Relaxed point defects in Cu3LaSe3 (Pnma)

Each is one defect in a periodic cell, named by the atoms that it adds and removes. Nearby atoms may have rearranged, and its site needn't be the most stable one. Unless it was free, the lattice is the bulk crystal's, which may come from another functional.

One interstitial H atom (Cu24HLa8Se24, charge +1), relaxed in HSE06:
57
Lattice="7.9977 0 6.8373 -7.9977 0 6.8373 0 -10.3262 6.8373" pbc="T T T"
Cu -0.908 -0.464 2.057
La 1.238 -2.774 3.852
Se -1.294 -4.553 4.48
Se -1.189 -0.74 4.538
Cu 0.79 -5.71 5.008
Se -5.209 -0.767 5.668
Se 2.805 -0.838 5.683
Se 2.71 -4.563 5.843
Se 0.2 -7.84 5.89
La -2.768 -2.674 6.426
La 5.266 -2.679 6.444
Cu -5.858 -2.579 7.219
Cu 2.172 -2.602 7.263
Se -0.156 -2.528 7.82
Se -2.692 -5.783 7.862
Cu -4.806 -0.435 8.141
Cu 3.165 -0.425 8.302
Cu 3.243 -4.656 8.45
Cu -4.778 -4.626 8.394
Cu -0.776 -4.638 8.716
Cu -0.847 -0.428 8.758
Se 1.245 -9.58 8.966
Se 1.308 -5.836 9.212
Se -4.182 -2.484 9.248
Se 3.852 -2.516 9.268
La -1.293 -7.583 9.837
Cu -1.864 -2.557 9.84
Cu 6.152 -2.629 9.896
H 1.718 -9.685 10.409
Cu -6.157 -7.765 10.672
Cu 1.817 -7.72 10.736
La 1.23 -2.634 10.653
Se -3.831 -7.795 11.233
Se 4.149 -7.824 11.257
Se -1.301 -4.513 11.275
Se -1.244 -0.75 11.361
Cu 0.793 -5.611 11.783
Cu -3.198 -5.669 12.099
Cu 4.768 -5.69 12.105
Cu -3.109 -9.887 12.171
Cu 4.87 -9.891 12.241
Cu 0.788 -10.013 12.296
Se 2.706 -4.512 12.636
Se 0.19 -7.768 12.663
Cu -2.116 -7.731 13.242
Cu 5.873 -7.734 13.274
La -5.142 -7.544 14.029
La 2.804 -7.631 14.129
Se -2.664 -5.793 14.71
Se -0.161 -2.524 14.703
Se 5.262 -9.554 14.799
Se -2.729 -9.535 14.767
Cu -0.759 -4.664 15.569
Se 1.256 -9.569 15.966
Se 1.326 -5.802 16.094
La -1.23 -7.687 16.707
Cu 0.866 -9.912 18.554

One interstitial H atom (Cu24HLa8Se24, atomic moments summing to 0.8 μB), relaxed in HSE06:
57
Lattice="7.9977 0 6.8373 -7.9977 0 6.8373 0 -10.3262 6.8373" pbc="T T T"
Cu -0.838 -0.478 1.891
La 1.232 -2.649 3.806
Se -1.255 -4.406 4.513
Se -1.193 -0.652 4.489
Cu 0.807 -5.674 4.87
Se 0.17 -7.8 5.735
Se -5.259 -0.767 5.703
Se 2.765 -0.816 5.689
Se 2.693 -4.529 5.791
La 5.246 -2.661 6.439
La -2.758 -2.564 6.434
Cu -5.84 -2.613 7.198
Cu 2.155 -2.617 7.241
Se -0.158 -2.61 7.84
Se -2.709 -5.909 7.905
Cu -4.791 -4.701 8.295
Cu -4.874 -0.473 8.317
Cu 3.182 -0.47 8.258
Cu 3.167 -4.688 8.419
Cu -0.822 -0.497 8.75
Cu -0.853 -4.7 8.769
Se 1.243 -9.582 9.106
Se 1.267 -5.883 9.227
Se -4.177 -2.588 9.226
Se 3.825 -2.555 9.262
La -1.233 -7.771 9.894
Cu -1.874 -2.598 9.851
Cu 6.14 -2.555 9.858
Cu -6.13 -7.774 10.597
Cu 2.047 -7.755 10.564
La 1.21 -2.68 10.671
Se 4.389 -7.753 11.147
Se -3.846 -7.787 11.239
Se -1.277 -4.518 11.317
Se -1.244 -0.785 11.35
Cu 0.797 -5.777 11.797
Cu 0.866 -9.741 11.861
H 2.125 -8.708 11.896
Cu -3.21 -5.653 12.136
Cu -3.165 -9.902 12.157
Cu 4.85 -9.893 12.158
Cu 4.863 -5.639 12.169
Se 2.716 -4.553 12.586
Se -0.045 -7.723 12.864
Cu 5.877 -7.776 13.24
Cu -2.335 -7.759 13.321
La 2.752 -7.711 13.949
La -5.301 -7.695 14.038
Se -2.757 -9.698 14.737
Se 5.27 -9.616 14.738
Se -2.752 -5.807 14.739
Se -0.15 -2.579 14.665
Cu -0.828 -4.673 15.597
Se 1.285 -9.635 15.935
Se 1.289 -5.828 16.002
La -1.113 -7.752 16.469
Cu 0.858 -9.913 18.504

One interstitial H atom (Cu24HLa8Se24, charge -1), relaxed in HSE06:
57
Lattice="7.9977 0 6.8373 -7.9977 0 6.8373 0 -10.3262 6.8373" pbc="T T T"
Cu -0.869 -0.495 1.909
La 1.229 -2.68 3.789
Se -1.269 -0.71 4.504
Se -1.269 -4.47 4.551
Cu 0.846 -5.683 4.955
Se 2.781 -4.48 5.707
Se 2.727 -0.755 5.716
Se -5.227 -0.703 5.705
Se 0.189 -7.766 5.913
La -2.809 -2.551 6.425
La 5.192 -2.649 6.427
Cu -5.919 -2.565 7.163
Cu 2.087 -2.602 7.174
Se -0.205 -2.569 7.838
Se -2.778 -5.873 7.938
Cu -4.874 -4.675 8.278
Cu 3.12 -4.658 8.285
Cu -4.871 -0.533 8.301
Cu 3.138 -0.502 8.318
Cu -0.871 -4.679 8.75
Cu -0.879 -0.474 8.797
Se 1.244 -9.651 9.036
Se 1.236 -5.877 9.029
Se -4.178 -2.604 9.238
Se 3.818 -2.592 9.238
La -1.233 -7.751 9.804
Cu -1.883 -2.592 9.891
Cu 6.114 -2.582 9.894
Cu 1.897 -7.776 10.46
Cu -6.145 -7.774 10.599
La 1.221 -2.523 10.636
Se -3.852 -7.758 11.209
Se 4.118 -7.76 11.321
Se -1.258 -4.478 11.337
Se -1.281 -0.719 11.382
Cu 0.914 -5.607 11.535
Cu 0.9 -9.933 11.561
Cu 4.818 -9.865 12.218
Cu 4.827 -5.658 12.221
Cu -3.015 -9.695 12.308
Cu -3.017 -5.818 12.303
Se 0.301 -7.764 12.392
Se 2.728 -4.436 12.55
Cu 5.852 -7.762 13.344
Cu -1.701 -7.755 13.722
La -5.121 -7.764 14.018
La 2.686 -7.754 14.125
Se -0.21 -2.606 14.676
Se -2.794 -9.677 14.795
Se 5.225 -9.646 14.772
Se -2.783 -5.833 14.798
H -0.511 -7.762 14.864
Cu -0.867 -4.694 15.65
Se 1.257 -9.706 16.05
Se 1.263 -5.808 16.072
La -1.256 -7.732 16.822
Cu 0.829 -9.853 18.63
